Relaxed crystal structures

Ca2Ir3O8 (R-3m), relaxed in r2SCAN:
{"group": "R-3m", "cell": {"a": 6.268, "c": 14.942}, "sites": [["Ca", "6c", 0, 0, 0.354], ["Ir", "9d", 0.5, 0, 0.5], ["O", "6c", 0, 0, 0.1054], ["O", "18h", 0.1488, 0.8512, 0.235]]}

MgIr2Si2 (I4/mmm), relaxed in r2SCAN:
{"group": "I4/mmm", "cell": {"a": 4.058, "c": 9.557}, "sites": [["Mg", "2a", 0, 0, 0], ["Ir", "4d", 0, 0.5, 0.25], ["Si", "4e", 0, 0, 0.3786]]}

LiIrF6 (R-3), relaxed in r2SCAN:
{"group": "R-3", "cell": {"a": 4.995, "c": 13.638}, "sites": [["Li", "3a", 0, 0, 0], ["Ir", "3b", 0, 0, 0.5], ["F", "18f", 0.0133, 0.3753, 0.2477]]}
